Relaxed structures: F-43m AlSb(110) on P-3m1 CaMg2N2(0001)

4 cells of AlSb(110) on 10 of CaMg2N2(0001), with [001] along [1-100]; the film is strained by +1.0% and −1.0% in the plane and +0.3% along its normal. The learned potential PET-MAD placed the film on the substrate, for up to three pairs of terminations. DFT then relaxed up to 6 Å on each side of the interface, with the rest of the substrate held and the rest of the film rigid, and the same atoms of each slab alone.

The interface (44 Al, 30 Ca, 60 Mg, 60 N and 44 Sb atoms), relaxed in r2SCAN+rVV10:
238
Lattice="0 6.1023 0 -17.6157 0 0 0 0 56" pbc="T T F"
Mg -15.854 1.019 7.405
Mg -12.331 1.019 7.405
Mg -8.808 1.019 7.405
Mg -5.285 1.019 7.405
Mg -1.761 1.019 7.405
Mg -14.092 4.07 7.405
Mg -10.569 4.07 7.405
Mg -7.046 4.07 7.405
Mg -3.523 4.07 7.405
Mg 0 4.07 7.405
N -14.092 2.035 7.997
N -10.569 2.035 7.997
N -7.046 2.035 7.997
N -3.522 2.035 7.997
N 0.001 2.035 7.997
N -15.853 5.086 7.997
N -12.33 5.086 7.997
N -8.807 5.086 7.997
N -5.284 5.086 7.997
N -1.761 5.086 7.997
Ca -17.609 0.004 9.598
Ca -14.086 0.004 9.598
Ca -10.563 0.004 9.598
Ca -7.04 0.004 9.598
Ca -3.517 0.004 9.598
Ca -15.847 3.055 9.598
Ca -12.324 3.055 9.598
Ca -8.801 3.055 9.598
Ca -5.278 3.055 9.598
Ca -1.755 3.055 9.598
N -15.853 1.017 11.224
N -12.33 1.017 11.224
N -8.807 1.017 11.224
N -5.284 1.017 11.224
N -1.761 1.017 11.224
N -14.092 4.068 11.224
N -10.568 4.068 11.224
N -7.045 4.068 11.224
N -3.522 4.068 11.224
N 0.001 4.068 11.224
Mg -14.092 2.034 11.769
Mg -10.569 2.034 11.769
Mg -7.046 2.034 11.769
Mg -3.522 2.034 11.769
Mg 0.001 2.034 11.769
Mg -15.853 5.085 11.769
Mg -12.33 5.085 11.769
Mg -8.807 5.085 11.769
Mg -5.284 5.085 11.769
Mg -1.761 5.085 11.769
Mg -15.854 1.017 13.458
Mg -12.331 1.017 13.458
Mg -8.808 1.017 13.458
Mg -5.285 1.017 13.458
Mg -1.762 1.017 13.458
Mg -14.093 4.068 13.458
Mg -10.569 4.068 13.458
Mg -7.046 4.068 13.458
Mg -3.523 4.068 13.458
Mg 0 4.068 13.458
N -14.093 2.034 14.017
N -10.569 2.034 14.017
N -7.046 2.034 14.017
N -3.523 2.034 14.017
N 0 2.034 14.017
N -15.854 5.085 14.017
N -12.331 5.085 14.017
N -8.808 5.085 14.017
N -5.285 5.085 14.017
N -1.762 5.085 14.017
Ca -14.093 0 15.633
Ca -10.569 0 15.633
Ca -7.046 0 15.633
Ca -3.523 0 15.633
Ca 0 0 15.633
Ca -15.854 3.051 15.633
Ca -12.331 3.051 15.633
Ca -8.808 3.051 15.633
Ca -5.285 3.051 15.633
Ca -1.762 3.051 15.633
N -15.854 1.017 17.25
N -12.331 1.017 17.25
N -8.808 1.017 17.25
N -5.285 1.017 17.25
N -1.762 1.017 17.25
N -14.093 4.068 17.25
N -10.569 4.068 17.25
N -7.046 4.068 17.25
N -3.523 4.068 17.25
N 0 4.068 17.25
Mg -14.093 2.034 17.808
Mg -10.569 2.034 17.808
Mg -7.046 2.034 17.808
Mg -3.523 2.034 17.808
Mg 0 2.034 17.808
Mg -15.854 5.085 17.808
Mg -12.331 5.085 17.808
Mg -8.808 5.085 17.808
Mg -5.285 5.085 17.808
Mg -1.762 5.085 17.808
Mg -15.85 1.026 19.507
Mg -12.335 1.026 19.507
Mg -8.819 1.009 19.505
Mg -5.285 0.971 19.489
Mg -1.75 1.009 19.505
Mg -17.594 4.075 19.501
Mg -14.092 4.07 19.51
Mg -10.591 4.075 19.501
Mg -7.071 4.075 19.525
Mg -3.498 4.075 19.525
N -14.092 2.04 20.036
N -10.55 2.042 20.043
N -0.019 2.042 20.043
N -15.858 5.095 20.032
N -12.327 5.095 20.032
N -7.021 2.035 20.079
N -3.549 2.035 20.079
N -5.285 5.045 20.121
N -8.798 5.08 20.073
N -1.771 5.079 20.073
Ca -5.284 2.928 21.559
Ca -14.092 0.006 21.672
Ca -7.076 0.152 21.69
Ca -3.493 0.152 21.69
Ca -15.815 3.026 21.733
Ca -12.37 3.026 21.733
Ca -8.989 2.992 21.686
Ca -1.58 2.992 21.686
Ca -17.574 6.098 21.68
Ca -10.61 6.098 21.68
N -8.756 1.046 23.149
N -1.812 1.046 23.149
N -5.284 1.077 23.102
N -15.868 1.002 23.163
N -12.317 1.002 23.163
N -17.6 4.046 23.231
N -14.092 4.036 23.231
N -10.585 4.046 23.232
Mg -14.092 1.978 23.935
Mg -15.819 5.098 23.879
Mg -12.365 5.098 23.879
Mg -17.605 1.978 23.984
Mg -10.579 1.978 23.985
Mg -8.997 5.172 23.997
Mg -1.571 5.172 23.997
Mg -7.043 1.962 24.16
Mg -3.526 1.962 24.16
Mg -5.284 5.267 24.167
N -7.126 4.145 24.449
N -3.443 4.145 24.449
Al -7.264 4.733 26.206
Al -3.304 4.733 26.206
Sb -14.092 0.297 26.479
Sb -9.667 0.336 26.515
Sb -0.902 0.337 26.514
Sb -5.284 0.478 26.632
Al -16.344 5.199 27.226
Al -11.841 5.197 27.226
Sb -7.446 3.352 28.601
Sb -3.122 3.353 28.601
Al -14.092 1.692 28.783
Al -9.551 1.729 28.76
Al -1.016 1.729 28.76
Sb -16.334 3.143 28.821
Sb -11.85 3.142 28.821
Al -5.284 1.804 28.868
Sb -9.664 0.207 30.945
Sb -0.904 0.208 30.945
Al -7.477 4.772 30.887
Al -3.09 4.772 30.887
Sb -14.091 0.17 30.958
Sb -5.284 0.198 30.973
Al -16.318 4.785 30.955
Al -11.866 4.785 30.955
Al -14.092 1.737 33.12
Al -9.688 1.737 33.12
Al -5.284 1.737 33.12
Al -0.88 1.737 33.12
Sb -16.294 3.255 33.12
Sb -11.89 3.255 33.12
Sb -7.486 3.255 33.12
Sb -3.082 3.255 33.12
Sb -14.092 0.204 35.305
Sb -9.688 0.204 35.305
Sb -5.284 0.204 35.305
Sb -0.88 0.204 35.305
Al -16.294 4.788 35.305
Al -11.89 4.788 35.305
Al -7.486 4.788 35.305
Al -3.082 4.788 35.305
Al -14.092 1.737 37.49
Al -9.688 1.737 37.49
Al -5.284 1.737 37.49
Al -0.88 1.737 37.49
Sb -16.294 3.255 37.49
Sb -11.89 3.255 37.49
Sb -7.486 3.255 37.49
Sb -3.082 3.255 37.49
Sb -14.092 0.204 39.676
Sb -9.688 0.204 39.676
Sb -5.284 0.204 39.676
Sb -0.88 0.204 39.676
Al -16.294 4.788 39.676
Al -11.89 4.788 39.676
Al -7.486 4.788 39.676
Al -3.082 4.788 39.676
Al -14.092 1.737 41.861
Al -9.688 1.737 41.861
Al -5.284 1.737 41.861
Al -0.88 1.737 41.861
Sb -16.294 3.255 41.861
Sb -11.89 3.255 41.861
Sb -7.486 3.255 41.861
Sb -3.082 3.255 41.861
Al -16.295 4.809 44.021
Al -11.891 4.809 44.021
Al -7.487 4.809 44.021
Al -3.083 4.809 44.021
Sb -14.091 0.233 44.068
Sb -9.687 0.233 44.068
Sb -5.283 0.233 44.068
Sb -0.879 0.233 44.068
Sb -16.292 3.239 46.186
Sb -11.888 3.239 46.186
Sb -7.484 3.239 46.186
Sb -3.08 3.239 46.186
Al -14.09 1.712 46.325
Al -9.686 1.712 46.325
Al -5.282 1.712 46.325
Al -0.878 1.712 46.325
Al -16.302 5.273 47.857
Al -11.898 5.273 47.857
Al -7.494 5.273 47.857
Al -3.09 5.273 47.857
Sb -14.097 0.404 48.659
Sb -9.693 0.404 48.659
Sb -5.289 0.404 48.659
Sb -0.885 0.404 48.659

The strained slab of F-43m AlSb(110) alone (44 Al and 44 Sb atoms), relaxed in r2SCAN+rVV10:
88
Lattice="0 6.1023 0 -17.6157 0 0 0 0 35.84" pbc="T T F"
Sb -14.099 0.383 6.752
Sb -9.694 0.383 6.753
Sb -5.29 0.383 6.751
Sb -0.885 0.384 6.751
Al -16.303 5.251 7.553
Al -11.9 5.252 7.553
Al -7.495 5.252 7.553
Al -3.09 5.252 7.551
Al -14.089 1.689 9.088
Al -9.687 1.689 9.088
Al -5.281 1.689 9.086
Al -0.877 1.689 9.087
Sb -16.291 3.218 9.224
Sb -11.888 3.219 9.226
Sb -7.483 3.216 9.224
Sb -3.079 3.218 9.223
Sb -14.091 0.208 11.345
Sb -9.688 0.209 11.344
Sb -5.284 0.21 11.344
Sb -0.88 0.209 11.344
Al -16.296 4.786 11.391
Al -11.891 4.787 11.391
Al -7.488 4.787 11.391
Al -3.084 4.786 11.389
Al -14.092 1.714 13.549
Al -9.688 1.714 13.549
Al -5.284 1.714 13.549
Al -0.88 1.714 13.549
Sb -16.294 3.233 13.549
Sb -11.89 3.233 13.549
Sb -7.486 3.233 13.549
Sb -3.082 3.233 13.549
Sb -14.092 0.182 15.734
Sb -9.688 0.182 15.734
Sb -5.284 0.182 15.734
Sb -0.88 0.182 15.734
Al -16.294 4.765 15.734
Al -11.89 4.765 15.734
Al -7.486 4.765 15.734
Al -3.082 4.765 15.734
Al -14.092 1.714 17.92
Al -9.688 1.714 17.92
Al -5.284 1.714 17.92
Al -0.88 1.714 17.92
Sb -16.294 3.233 17.92
Sb -11.89 3.233 17.92
Sb -7.486 3.233 17.92
Sb -3.082 3.233 17.92
Sb -14.092 0.182 20.105
Sb -9.688 0.182 20.105
Sb -5.284 0.182 20.105
Sb -0.88 0.182 20.105
Al -16.294 4.765 20.105
Al -11.89 4.765 20.105
Al -7.486 4.765 20.105
Al -3.082 4.765 20.105
Al -14.092 1.714 22.29
Al -9.688 1.714 22.29
Al -5.284 1.714 22.29
Al -0.88 1.714 22.29
Sb -16.294 3.233 22.29
Sb -11.89 3.233 22.29
Sb -7.486 3.233 22.29
Sb -3.082 3.233 22.29
Sb -14.091 0.211 24.497
Sb -9.687 0.211 24.497
Sb -5.283 0.211 24.497
Sb -0.879 0.211 24.497
Al -16.296 4.787 24.451
Al -11.892 4.787 24.451
Al -7.488 4.787 24.451
Al -3.084 4.787 24.451
Sb -16.293 3.217 26.615
Sb -11.889 3.217 26.615
Sb -7.485 3.217 26.615
Sb -3.081 3.217 26.615
Al -14.09 1.689 26.755
Al -9.686 1.689 26.755
Al -5.282 1.689 26.755
Al -0.878 1.689 26.755
Al -16.302 5.25 28.287
Al -11.898 5.25 28.287
Al -7.494 5.25 28.287
Al -3.09 5.25 28.287
Sb -14.097 0.381 29.089
Sb -9.693 0.381 29.089
Sb -5.29 0.381 29.089
Sb -0.886 0.381 29.089
